Relaxed structures from a DFT study of Al substituting for Si at the Σ5 (310)[001] symmetric tilt grain boundary in fluorite CoSi2

They can include metastable forms and reference structures, such as a clean host or a free molecule. Learned potentials proposed many of the starting structures, and made any amorphous part.

A periodic cell (AlCo58Si115), relaxed in r2SCAN with the first 30 atoms held:
174
Lattice="10.6311 0 0 0 8.4046 0 0 0 24.8159" pbc="T T T"
Co 2.725 0.786 0.029
Si 3.656 7.072 0.006
Co 8.019 0.847 0.064
Si 0.061 6.964 0.959
Si 1.296 2.67 1.147
Si 9.299 2.707 1.142
Si 6.72 2.503 1.173
Si 3.938 2.69 1.153
Co 5.468 6.508 1.215
Co 7.831 4.404 1.833
Si 4.041 0.046 1.969
Si 6.635 0.032 1.978
Si 9.235 0.237 1.963
Si 1.421 0.259 1.953
Co 2.629 4.325 1.968
Co 8.079 4.057 22.852
Si 1.355 8.123 22.975
Si 9.35 8.109 22.986
Si 1.401 2.174 23.518
Si 9.254 2.189 23.509
Co 5.449 6.568 23.541
Si 6.733 2.352 23.583
Si 3.936 2.537 23.591
Co 0.077 6.292 23.7
Co 10.608 3.738 24.37
Si 6.377 4.64 24.621
Co 4.04 4.792 24.641
Si 8.87 5.306 24.746
Si 1.798 5.151 24.792
Si 7.248 7.15 24.793
Co 5.314 1.777 2.718
Co 10.605 1.855 2.803
Si 1.358 5.996 2.813
Si 9.256 6.003 2.773
Si 3.974 5.971 2.872
Si 6.678 6.009 3.002
Si 6.611 3.486 3.65
Si 9.233 3.535 3.612
Co 2.654 7.72 3.631
Si 1.338 3.512 3.659
Si 3.984 3.475 3.664
Co 7.999 7.73 3.667
Co 10.596 5.198 4.435
Si 1.315 0.992 4.489
Si 3.996 0.986 4.489
Si 6.62 0.981 4.502
Si 9.302 1.011 4.504
Co 5.302 5.151 4.556
Co 2.663 2.652 5.336
Co 7.942 2.672 5.316
Si 1.317 6.869 5.315
Si 3.978 6.867 5.336
Si 9.299 6.878 5.34
Si 6.63 6.881 5.363
Si 1.326 4.367 6.124
Si 9.28 4.363 6.142
Co 5.301 0.153 6.196
Co 10.619 0.151 6.166
Si 3.972 4.324 6.208
Si 6.638 4.34 6.219
Si 1.318 1.832 7.006
Si 9.276 1.839 7.013
Co 2.651 6.029 7.013
Co 7.963 6.049 7.016
Si 3.964 1.822 7.056
Si 6.637 1.832 7.053
Co 0.007 3.543 7.802
Si 1.325 7.712 7.806
Si 9.262 7.75 7.832
Co 5.311 3.518 7.924
Si 3.983 7.699 7.874
Si 6.614 7.704 7.894
Si 9.348 5.263 8.647
Co 2.59 0.946 8.742
Si 1.292 5.244 8.669
Si 3.93 5.174 8.705
Si 6.697 5.176 8.697
Co 7.952 0.98 8.767
Si 9.309 2.673 9.438
Si 1.29 2.685 9.501
Si 3.881 2.705 9.482
Co 10.622 7.059 9.537
Co 5.305 6.795 9.627
Si 6.673 2.766 9.652
Si 3.956 0.103 10.348
Si 6.593 0.107 10.379
Co 2.543 4.359 10.428
Co 8.174 4.387 10.353
Si 1.277 0.302 10.578
Si 9.269 0.294 10.569
Co 5.174 1.859 11.117
Si 1.357 6.219 11.085
Si 9.227 6.244 11.103
Si 6.689 5.885 11.176
Si 3.881 6.07 11.168
Co 10.548 2.119 11.29
Co 0.014 4.669 11.952
Co 6.595 3.634 12.193
Si 4.251 3.798 12.198
Si 1.754 3.118 12.324
Si 3.384 1.286 12.389
Si 6.947 1.348 12.431
Si 8.825 3.255 12.355
Co 2.589 7.572 12.422
Co 7.904 7.632 12.435
Si 10.57 1.439 13.363
Si 1.33 5.703 13.538
Si 9.331 5.727 13.549
Co 5.156 2.022 13.605
Si 6.699 5.694 13.555
Si 3.905 5.91 13.586
Co 2.795 4.003 14.237
Co 8.005 4.054 14.361
Si 9.215 8.143 14.363
Si 1.396 8.172 14.377
Si 6.613 8.328 14.383
Al 4.017 8.372 14.395
Co 5.356 6.569 15.149
Si 1.364 2.406 15.185
Si 9.277 2.397 15.223
Co 0.018 6.542 15.205
Si 6.659 2.417 15.291
Si 3.93 2.386 15.419
Co 7.981 0.675 16.046
Si 1.396 4.869 16.016
Co 2.576 0.699 16.136
Si 4.021 4.904 16.064
Si 6.661 4.901 16.084
Si 9.284 4.888 16.062
Co 0.024 3.213 16.851
Si 1.317 7.379 16.917
Si 4.002 7.425 16.897
Si 6.636 7.406 16.907
Si 9.316 7.403 16.904
Co 5.329 3.234 16.974
Si 9.306 1.534 17.733
Co 2.685 5.727 17.726
Si 1.306 1.546 17.788
Si 3.99 1.522 17.786
Si 6.653 1.525 17.752
Co 7.974 5.743 17.757
Si 9.303 4.034 18.544
Si 1.346 4.047 18.556
Si 3.99 4.062 18.631
Si 6.654 4.078 18.621
Co 5.325 8.248 18.608
Co 0.005 8.254 18.584
Co 2.657 2.365 19.446
Co 7.976 2.374 19.432
Si 1.351 6.568 19.425
Si 9.307 6.576 19.428
Si 3.988 6.574 19.461
Si 6.664 6.583 19.469
Si 9.304 0.693 20.229
Co 10.62 4.866 20.218
Si 1.355 0.66 20.26
Si 4.012 0.708 20.304
Si 6.639 0.709 20.284
Co 5.315 4.89 20.333
Si 1.278 3.156 21.073
Si 3.927 3.243 21.116
Si 6.697 3.24 21.118
Si 9.329 3.17 21.088
Co 2.676 7.432 21.175
Co 8.029 7.463 21.162
Si 1.32 5.742 21.85
Si 6.732 5.707 21.899
Si 9.334 5.723 21.916
Co 10.629 1.365 21.963
Co 5.317 1.624 22.037
Si 3.962 5.658 22.058
Co 2.456 4.04 22.78
Si 4.029 8.314 22.783
Si 6.659 8.318 22.754

A periodic cell (AlCo58Si115), relaxed in r2SCAN with the first 30 atoms held:
174
Lattice="10.6311 0 0 0 8.4046 0 0 0 24.8159" pbc="T T T"
Co 2.725 0.786 0.029
Si 3.656 7.072 0.006
Co 8.019 0.847 0.064
Si 0.061 6.964 0.959
Si 1.296 2.67 1.147
Si 9.299 2.707 1.142
Si 6.72 2.503 1.173
Si 3.938 2.69 1.153
Co 5.468 6.508 1.215
Co 7.831 4.404 1.833
Si 4.041 0.046 1.969
Si 6.635 0.032 1.978
Si 9.235 0.237 1.963
Si 1.421 0.259 1.953
Co 2.629 4.325 1.968
Co 8.079 4.057 22.852
Si 1.355 8.123 22.975
Si 9.35 8.109 22.986
Si 1.401 2.174 23.518
Si 9.254 2.189 23.509
Co 5.449 6.568 23.541
Si 6.733 2.352 23.583
Si 3.936 2.537 23.591
Co 0.077 6.292 23.7
Co 10.608 3.738 24.37
Si 6.377 4.64 24.621
Co 4.04 4.792 24.641
Si 8.87 5.306 24.746
Si 1.798 5.151 24.792
Si 7.248 7.15 24.793
Co 5.314 1.777 2.716
Co 10.606 1.857 2.802
Si 1.36 6 2.809
Si 9.256 6.006 2.77
Si 3.971 5.973 2.871
Si 6.682 6.012 3
Si 6.609 3.489 3.645
Si 9.236 3.539 3.608
Co 2.656 7.723 3.63
Si 1.337 3.516 3.656
Si 3.987 3.478 3.662
Co 8 7.732 3.667
Co 10.597 5.205 4.431
Si 1.318 0.996 4.486
Si 3.996 0.989 4.487
Si 6.622 0.984 4.498
Si 9.301 1.014 4.499
Co 5.303 5.156 4.551
Co 2.667 2.659 5.333
Co 7.94 2.679 5.31
Si 1.319 6.875 5.315
Si 3.981 6.872 5.335
Si 9.299 6.884 5.342
Si 6.631 6.884 5.363
Si 1.336 4.381 6.113
Si 9.272 4.377 6.128
Co 5.302 0.157 6.191
Co 10.622 0.155 6.162
Si 3.972 4.334 6.206
Si 6.64 4.35 6.217
Si 1.323 1.837 6.997
Si 6.629 1.843 7.044
Si 9.276 1.843 6.993
Co 2.655 6.041 7.017
Co 7.962 6.058 7.023
Si 3.974 1.833 7.052
Co 0.007 3.561 7.771
Si 1.326 7.728 7.812
Si 9.268 7.759 7.835
Co 5.312 3.536 7.919
Si 3.991 7.703 7.872
Si 6.609 7.707 7.895
Si 9.35 5.271 8.65
Co 2.612 0.958 8.736
Si 3.932 5.183 8.715
Si 6.701 5.181 8.71
Si 1.292 5.257 8.666
Co 7.938 0.987 8.751
Si 1.323 2.713 9.437
Si 9.276 2.694 9.363
Si 3.905 2.717 9.495
Co 10.626 7.061 9.544
Co 5.309 6.801 9.648
Si 6.653 2.769 9.651
Si 3.967 0.116 10.334
Si 6.607 0.115 10.38
Co 2.536 4.367 10.444
Co 8.188 4.376 10.375
Si 1.258 0.339 10.537
Si 9.287 0.32 10.531
Co 5.179 1.845 11.141
Si 1.355 6.233 11.104
Si 9.242 6.248 11.115
Co 10.543 2.218 11.163
Si 6.709 5.894 11.187
Si 3.87 6.084 11.186
Co 0.017 4.675 11.968
Co 6.579 3.638 12.224
Si 4.228 3.766 12.203
Si 1.743 3.11 12.344
Si 3.376 1.264 12.392
Si 6.971 1.357 12.429
Si 8.829 3.247 12.382
Co 2.543 7.589 12.501
Co 7.969 7.657 12.461
Al 10.548 1.277 13.167
Co 5.152 1.902 13.632
Si 1.318 5.68 13.566
Si 6.696 5.7 13.566
Si 9.335 5.71 13.57
Si 3.886 5.907 13.581
Co 2.798 3.991 14.254
Co 7.995 4.05 14.38
Si 9.177 8.1 14.447
Si 3.993 8.371 14.395
Si 6.585 8.355 14.38
Si 1.414 8.132 14.453
Co 5.313 6.618 15.117
Si 1.385 2.356 15.175
Si 9.247 2.354 15.221
Co 0.017 6.527 15.249
Si 6.64 2.421 15.309
Si 3.953 2.392 15.432
Si 1.4 4.847 16.033
Co 2.649 0.657 16.11
Co 7.947 0.66 16.075
Si 4.019 4.911 16.066
Si 6.637 4.915 16.078
Si 9.276 4.867 16.078
Co 0.027 3.174 16.815
Si 1.329 7.379 16.943
Si 4.015 7.407 16.924
Si 6.616 7.399 16.915
Si 9.303 7.393 16.933
Co 5.321 3.25 16.991
Si 9.3 1.523 17.739
Co 2.686 5.72 17.737
Si 1.331 1.516 17.763
Si 3.996 1.522 17.797
Si 6.641 1.532 17.769
Co 7.956 5.734 17.758
Si 1.335 4.029 18.543
Si 9.307 4.022 18.53
Si 3.986 4.062 18.65
Si 6.648 4.075 18.64
Co 0.003 8.249 18.591
Co 5.322 8.243 18.621
Co 2.651 2.358 19.442
Co 7.979 2.373 19.437
Si 1.349 6.563 19.432
Si 9.301 6.569 19.429
Si 3.986 6.568 19.475
Si 6.661 6.578 19.479
Si 9.304 0.69 20.236
Co 10.617 4.858 20.207
Si 1.353 0.657 20.26
Si 4.007 0.705 20.31
Si 6.64 0.708 20.291
Co 5.311 4.889 20.352
Si 1.276 3.154 21.072
Si 3.921 3.237 21.117
Si 6.696 3.237 21.123
Si 9.331 3.168 21.09
Co 2.67 7.43 21.181
Co 8.03 7.46 21.166
Si 1.313 5.734 21.849
Si 6.739 5.706 21.906
Si 9.338 5.719 21.914
Co 10.63 1.366 21.965
Co 5.316 1.623 22.039
Si 3.952 5.654 22.07
Co 2.452 4.037 22.781
Si 4.028 8.315 22.786
Si 6.658 8.318 22.756

A periodic cell (AlCo58Si115), relaxed in r2SCAN with the first 30 atoms held:
174
Lattice="10.6311 0 0 0 8.4046 0 0 0 24.8159" pbc="T T T"
Co 2.725 0.786 0.029
Si 3.656 7.072 0.006
Co 8.019 0.847 0.064
Si 0.061 6.964 0.959
Si 1.296 2.67 1.147
Si 9.299 2.707 1.142
Si 6.72 2.503 1.173
Si 3.938 2.69 1.153
Co 5.468 6.508 1.215
Co 7.831 4.404 1.833
Si 4.041 0.046 1.969
Si 6.635 0.032 1.978
Si 9.235 0.237 1.963
Si 1.421 0.259 1.953
Co 2.629 4.325 1.968
Co 8.079 4.057 22.852
Si 1.355 8.123 22.975
Si 9.35 8.109 22.986
Si 1.401 2.174 23.518
Si 9.254 2.189 23.509
Co 5.449 6.568 23.541
Si 6.733 2.352 23.583
Si 3.936 2.537 23.591
Co 0.077 6.292 23.7
Co 10.608 3.738 24.37
Si 6.377 4.64 24.621
Co 4.04 4.792 24.641
Si 8.87 5.306 24.746
Si 1.798 5.151 24.792
Si 7.248 7.15 24.793
Co 5.314 1.776 2.718
Co 10.606 1.854 2.802
Si 1.358 5.995 2.814
Si 9.258 6 2.773
Si 3.973 5.971 2.871
Si 6.679 6.008 3
Si 6.613 3.483 3.649
Si 9.236 3.533 3.612
Co 2.655 7.719 3.631
Si 1.34 3.511 3.659
Si 3.983 3.473 3.664
Co 8.001 7.728 3.666
Co 10.598 5.194 4.437
Si 1.318 0.993 4.487
Si 3.998 0.983 4.49
Si 6.622 0.979 4.499
Si 9.305 1.007 4.501
Co 5.302 5.149 4.551
Co 2.663 2.652 5.337
Co 7.948 2.665 5.314
Si 1.319 6.866 5.317
Si 3.98 6.865 5.335
Si 9.3 6.873 5.336
Si 6.631 6.877 5.359
Si 1.327 4.365 6.131
Si 9.283 4.357 6.144
Co 5.306 0.149 6.195
Co 10.624 0.149 6.161
Si 3.975 4.322 6.207
Si 6.642 4.332 6.208
Si 1.32 1.829 7.011
Si 3.969 1.817 7.05
Si 9.282 1.839 7.014
Co 2.654 6.029 7.014
Co 7.958 6.035 7.011
Si 6.647 1.822 7.053
Co 0.006 3.541 7.811
Si 1.327 7.708 7.814
Si 9.245 7.743 7.793
Co 5.328 3.51 7.907
Si 3.988 7.694 7.874
Si 6.617 7.695 7.891
Co 2.603 0.947 8.741
Si 1.296 5.237 8.682
Si 3.949 5.17 8.694
Si 6.7 5.165 8.702
Si 9.336 5.254 8.659
Co 7.966 0.967 8.77
Si 9.311 2.672 9.449
Si 1.296 2.688 9.507
Si 3.918 2.685 9.465
Co 10.558 7.088 9.5
Si 6.663 2.746 9.647
Co 5.316 6.794 9.626
Si 3.955 0.09 10.358
Si 6.594 0.102 10.376
Co 2.613 4.319 10.408
Co 8.156 4.365 10.376
Si 1.26 0.32 10.552
Si 9.252 0.293 10.608
Co 5.172 1.847 11.136
Al 1.34 6.232 11.099
Si 9.232 6.229 11.106
Si 6.684 5.878 11.188
Si 3.904 6.059 11.179
Co 10.544 2.117 11.302
Co 10.564 4.633 12.025
Co 6.575 3.618 12.241
Si 4.249 3.776 12.218
Si 1.744 3.165 12.301
Si 3.373 1.278 12.4
Si 6.957 1.335 12.423
Si 8.797 3.222 12.385
Co 7.89 7.624 12.447
Co 2.658 7.577 12.527
Si 10.577 1.442 13.376
Co 5.151 1.916 13.632
Si 1.317 5.675 13.571
Si 6.682 5.711 13.567
Si 9.306 5.756 13.571
Si 3.901 5.901 13.596
Co 2.804 3.978 14.246
Co 7.991 4.075 14.383
Si 1.396 8.161 14.385
Si 9.206 8.152 14.372
Si 3.999 8.374 14.401
Si 6.582 8.357 14.385
Co 5.315 6.621 15.142
Si 1.368 2.394 15.199
Si 9.264 2.404 15.227
Co 0.015 6.552 15.231
Si 6.65 2.434 15.293
Si 3.948 2.388 15.427
Co 7.965 0.684 16.049
Si 1.392 4.867 16.025
Co 2.628 0.672 16.096
Si 4.013 4.915 16.065
Si 6.642 4.927 16.086
Si 9.28 4.892 16.076
Co 0.025 3.21 16.851
Si 1.322 7.396 16.925
Si 4.006 7.421 16.919
Si 6.629 7.419 16.91
Si 9.307 7.416 16.911
Co 5.322 3.253 16.977
Si 9.305 1.538 17.733
Co 2.68 5.732 17.73
Si 1.323 1.531 17.76
Si 3.992 1.528 17.788
Si 6.647 1.539 17.757
Co 7.962 5.755 17.758
Si 9.3 4.041 18.543
Si 1.341 4.046 18.558
Si 3.985 4.067 18.636
Si 6.653 4.084 18.626
Co 0.003 8.261 18.586
Co 5.322 8.255 18.613
Co 2.655 2.364 19.438
Co 7.976 2.379 19.433
Si 1.348 6.573 19.428
Si 9.304 6.581 19.428
Si 3.986 6.577 19.467
Si 6.659 6.588 19.475
Si 9.302 0.697 20.232
Co 10.618 4.87 20.218
Si 1.354 0.664 20.256
Si 4.009 0.711 20.307
Si 6.64 0.714 20.287
Co 5.312 4.892 20.337
Si 1.277 3.157 21.07
Si 3.923 3.243 21.115
Si 6.695 3.242 21.12
Si 9.33 3.172 21.088
Co 2.673 7.436 21.177
Co 8.028 7.465 21.164
Si 1.319 5.743 21.851
Si 6.732 5.708 21.902
Si 9.333 5.724 21.916
Co 10.63 1.366 21.963
Co 5.316 1.625 22.037
Si 3.958 5.659 22.061
Co 2.455 4.04 22.779
Si 4.029 8.316 22.785
Si 6.658 8.319 22.755

A slab (AlCo58Si115, net moment 0.9 μB), relaxed in r2SCAN with the first 30 atoms held:
174
Lattice="10.6311 0 0 0 8.4046 0 0 0 37.41" pbc="T T F"
Co 8.067 4.074 16.045
Si 1.344 8.139 16.164
Si 9.346 8.125 16.172
Si 1.404 2.187 16.713
Si 9.239 2.201 16.705
Co 5.44 6.574 16.734
Si 6.723 2.365 16.77
Si 3.931 2.54 16.78
Co 0.066 6.302 16.896
Co 10.599 3.744 17.556
Si 6.369 4.648 17.812
Co 4.032 4.795 17.834
Si 8.862 5.316 17.937
Co 2.718 0.79 18.036
Si 1.79 5.16 17.973
Si 3.649 7.077 18.015
Si 7.239 7.159 17.986
Co 8.003 0.861 18.071
Si 0.05 6.97 18.975
Si 9.291 2.719 19.149
Si 6.713 2.516 19.182
Si 1.285 2.681 19.154
Si 3.923 2.696 19.159
Co 5.461 6.512 19.225
Co 7.825 4.416 19.842
Si 6.624 0.042 19.986
Si 4.031 0.055 19.976
Si 9.226 0.244 19.969
Si 1.411 0.268 19.961
Co 2.617 4.339 19.97
Si 10.624 1.473 6.499
Si 1.272 5.681 6.827
Si 9.355 5.672 6.833
Co 5.321 1.675 6.883
Al 5.317 4.242 7.09
Si 1.39 8.189 7.54
Si 9.223 8.189 7.547
Co 2.787 4.145 7.575
Co 7.841 4.136 7.578
Si 4.043 8.334 7.618
Si 6.609 8.332 7.614
Co 5.315 6.532 8.29
Si 1.361 2.446 8.358
Si 9.267 2.444 8.367
Si 3.945 2.375 8.476
Si 6.685 2.369 8.483
Co 10.625 6.6 8.477
Co 2.643 0.693 9.243
Si 1.369 4.922 9.247
Co 7.987 0.698 9.269
Si 3.961 4.936 9.319
Si 6.668 4.936 9.321
Si 9.258 4.92 9.25
Co 0.002 3.249 10.034
Si 4.012 7.415 10.048
Si 6.617 7.414 10.043
Co 5.312 3.248 10.109
Si 1.321 7.448 10.123
Si 9.315 7.45 10.135
Si 3.984 1.541 10.931
Si 1.315 1.56 10.912
Si 6.643 1.551 10.945
Si 9.321 1.566 10.926
Co 2.672 5.778 10.962
Co 7.959 5.778 10.961
Si 1.331 4.066 11.749
Si 9.296 4.063 11.74
Si 3.986 4.082 11.8
Si 6.634 4.088 11.796
Co 0.012 8.292 11.812
Co 5.315 8.258 11.756
Co 2.661 2.38 12.598
Co 7.962 2.401 12.614
Si 1.34 6.601 12.641
Si 9.303 6.607 12.627
Si 3.986 6.597 12.677
Si 6.652 6.607 12.664
Si 9.288 0.724 13.428
Co 10.613 4.893 13.413
Si 1.363 0.694 13.453
Si 4.012 0.725 13.471
Si 6.626 0.724 13.461
Co 5.308 4.903 13.511
Si 1.277 3.175 14.246
Si 9.322 3.195 14.276
Si 3.921 3.253 14.292
Si 6.686 3.257 14.306
Co 2.673 7.463 14.374
Co 8.014 7.487 14.351
Si 6.722 5.723 15.086
Si 9.319 5.746 15.108
Si 1.321 5.763 15.052
Co 10.624 1.396 15.156
Co 5.311 1.634 15.217
Si 3.956 5.673 15.24
Si 6.649 8.331 15.947
Co 2.458 4.046 15.96
Si 4.024 8.332 15.982
Co 5.304 1.787 20.725
Co 10.595 1.866 20.807
Si 1.343 6.004 20.832
Si 9.252 6.01 20.798
Si 3.96 5.981 20.881
Si 6.673 6.019 21.014
Si 9.229 3.546 21.624
Co 2.646 7.728 21.644
Si 1.321 3.53 21.664
Si 3.979 3.489 21.665
Si 6.601 3.497 21.659
Co 7.99 7.737 21.681
Si 1.31 1.005 22.491
Si 3.985 0.997 22.503
Si 6.614 0.993 22.511
Si 9.291 1.024 22.508
Co 10.588 5.203 22.469
Co 5.29 5.163 22.565
Co 2.651 2.677 23.328
Co 7.937 2.69 23.323
Si 1.319 6.87 23.339
Si 3.961 6.874 23.354
Si 6.624 6.886 23.379
Si 9.28 6.877 23.367
Co 5.294 0.154 24.202
Co 10.617 0.159 24.159
Si 3.96 4.335 24.22
Si 6.621 4.341 24.232
Si 1.303 4.363 24.171
Si 9.282 4.356 24.18
Si 1.31 1.843 24.989
Si 9.273 1.843 25.01
Si 3.982 1.857 25.027
Si 6.615 1.854 25.036
Co 7.934 6.031 25.048
Co 2.648 6.024 25.055
Si 1.357 7.762 25.808
Si 9.239 7.757 25.817
Co 5.295 3.547 25.937
Co 10.623 3.508 25.879
Si 3.974 7.72 25.892
Si 6.587 7.698 25.916
Co 2.644 1.032 26.689
Co 7.926 0.999 26.708
Si 1.308 5.205 26.722
Si 9.295 5.204 26.677
Si 3.903 5.182 26.776
Si 6.67 5.193 26.771
Co 10.626 6.971 27.404
Si 9.303 2.638 27.535
Si 1.286 2.66 27.563
Si 3.956 2.694 27.564
Si 6.65 2.716 27.612
Co 5.243 6.834 27.667
Si 1.266 0.21 28.345
Si 6.637 0.118 28.397
Si 3.932 0.202 28.386
Si 9.239 0.172 28.419
Co 8.12 4.363 28.448
Co 2.524 4.35 28.565
Si 9.394 6.151 29.03
Si 1.229 6.142 29.167
Co 5.305 1.801 29.27
Co 10.579 1.845 29.3
Si 6.543 5.894 29.252
Si 3.791 6.161 29.254
Si 4.199 3.628 29.944
Co 10.582 4.327 30.049
Co 2.517 7.827 30.049
Si 8.759 2.902 30.14
Co 7.923 7.539 30.075
Si 1.772 2.871 30.151
Co 6.561 3.639 30.224
Si 6.992 1.157 30.643
Si 3.637 1.241 30.692
Si 8.254 5.232 30.916

A slab (AlCo58Si115, net moment 0.2 μB), relaxed in r2SCAN with the first 30 atoms held:
174
Lattice="10.6311 0 0 0 8.4046 0 0 0 37.41" pbc="T T F"
Co 8.067 4.074 16.045
Si 1.344 8.139 16.164
Si 9.346 8.125 16.172
Si 1.404 2.187 16.713
Si 9.239 2.201 16.705
Co 5.44 6.574 16.734
Si 6.723 2.365 16.77
Si 3.931 2.54 16.78
Co 0.066 6.302 16.896
Co 10.599 3.744 17.556
Si 6.369 4.648 17.812
Co 4.032 4.795 17.834
Si 8.862 5.316 17.937
Co 2.718 0.79 18.036
Si 1.79 5.16 17.973
Si 3.649 7.077 18.015
Si 7.239 7.159 17.986
Co 8.003 0.861 18.071
Si 0.05 6.97 18.975
Si 9.291 2.719 19.149
Si 6.713 2.516 19.182
Si 1.285 2.681 19.154
Si 3.923 2.696 19.159
Co 5.461 6.512 19.225
Co 7.825 4.416 19.842
Si 6.624 0.042 19.986
Si 4.031 0.055 19.976
Si 9.226 0.244 19.969
Si 1.411 0.268 19.961
Co 2.617 4.339 19.97
Si 10.623 1.451 6.502
Co 5.287 1.533 6.808
Si 9.371 5.75 6.824
Si 1.227 5.724 6.863
Si 3.936 5.681 6.882
Co 2.613 4.083 7.545
Co 7.978 4.1 7.561
Si 1.392 8.197 7.587
Si 9.22 8.179 7.566
Si 3.965 8.306 7.597
Si 6.633 8.349 7.655
Co 5.323 6.604 8.299
Si 1.301 2.383 8.418
Si 3.968 2.435 8.399
Si 6.642 2.422 8.401
Si 9.284 2.43 8.397
Co -0.001 6.637 8.541
Si 3.979 4.898 9.248
Si 6.645 4.932 9.205
Si 9.268 4.924 9.246
Co 2.662 0.712 9.265
Co 7.988 0.727 9.274
Si 1.341 4.91 9.271
Co 5.308 3.253 10.104
Co 10.616 3.251 10.077
Si 4.024 7.426 10.056
Si 6.633 7.428 10.065
Si 1.349 7.46 10.143
Si 9.289 7.468 10.154
Si 1.318 1.562 10.93
Si 3.994 1.557 10.922
Si 6.642 1.575 10.928
Si 9.314 1.562 10.945
Co 2.695 5.77 10.935
Co 7.941 5.765 10.936
Si 1.345 4.071 11.759
Si 3.99 4.077 11.795
Si 6.628 4.087 11.775
Si 9.277 4.071 11.752
Co 0.015 8.284 11.821
Co 5.321 8.269 11.762
Co 2.665 2.381 12.606
Co 7.961 2.401 12.62
Si 1.354 6.593 12.634
Si 9.294 6.6 12.62
Si 3.992 6.599 12.668
Si 6.652 6.604 12.656
Si 9.287 0.722 13.433
Co 10.615 4.896 13.412
Si 1.37 0.692 13.461
Si 4.014 0.725 13.472
Si 6.625 0.729 13.463
Co 5.31 4.905 13.507
Si 1.278 3.176 14.248
Si 9.322 3.198 14.279
Si 3.928 3.255 14.291
Si 6.683 3.259 14.304
Co 8.012 7.484 14.347
Co 2.679 7.458 14.373
Si 6.72 5.722 15.085
Si 9.321 5.747 15.105
Si 1.323 5.762 15.053
Co 10.624 1.397 15.156
Co 5.31 1.634 15.222
Si 3.96 5.67 15.24
Si 6.65 8.329 15.946
Co 2.46 4.046 15.96
Si 4.025 8.332 15.982
Co 5.303 1.79 20.725
Co 10.597 1.864 20.808
Si 1.345 6.004 20.829
Si 9.249 6.011 20.793
Si 3.966 5.977 20.884
Si 6.668 6.014 21.016
Si 9.229 3.543 21.621
Co 2.643 7.73 21.641
Si 1.324 3.525 21.667
Si 3.973 3.485 21.674
Si 6.605 3.495 21.662
Co 7.992 7.736 21.678
Si 1.299 1 22.504
Si 3.981 1 22.497
Si 6.619 0.993 22.502
Si 9.294 1.02 22.511
Co 10.584 5.2 22.46
Co 5.296 5.155 22.578
Co 2.643 2.666 23.345
Co 7.945 2.682 23.321
Si 1.293 6.884 23.323
Si 3.968 6.878 23.334
Si 6.633 6.883 23.377
Si 9.284 6.88 23.366
Co 5.299 0.161 24.183
Co 10.596 0.162 24.179
Si 3.971 4.316 24.229
Si 6.631 4.333 24.243
Si 1.29 4.359 24.167
Si 9.284 4.357 24.178
Si 1.291 1.843 25.012
Si 3.962 1.825 25.043
Si 6.638 1.829 25.035
Si 9.26 1.847 25.043
Co 2.628 6.04 24.998
Co 7.96 6.037 25.045
Si 1.305 7.722 25.83
Si 3.956 7.721 25.84
Co 10.606 3.524 25.887
Si 6.636 7.738 25.874
Si 9.241 7.774 25.865
Co 5.327 3.473 25.954
Si 3.983 5.212 26.637
Co 2.589 0.984 26.719
Si 6.691 5.151 26.729
Si 9.283 5.207 26.718
Si 1.273 5.253 26.681
Co 7.925 1.047 26.788
Si 3.936 2.636 27.543
Co 5.317 6.848 27.515
Co 10.586 6.979 27.509
Si 1.295 2.684 27.564
Si 9.335 2.681 27.587
Si 6.549 2.691 27.774
Si 3.904 0.053 28.323
Co 2.664 4.402 28.258
Si 6.574 0.14 28.398
Si 1.24 0.184 28.454
Si 9.245 0.251 28.541
Co 8.064 4.356 28.469
Si 9.281 6.197 29.098
Si 6.526 5.94 29.163
Si 1.198 5.992 29.221
Si 3.968 6.013 29.165
Co 5.01 1.67 29.404
Co 0.043 1.966 29.397
Si 4.046 3.629 29.934
Si 1.516 3.617 30.028
Co 2.625 7.592 29.964
Co 7.8 7.599 30.095
Si 8.681 2.87 30.163
Co 6.439 3.502 30.163
Co 10.158 4.545 30.34
Al 2.693 1.455 30.384
Si 6.854 1.195 30.654
Si 7.951 5.223 30.937
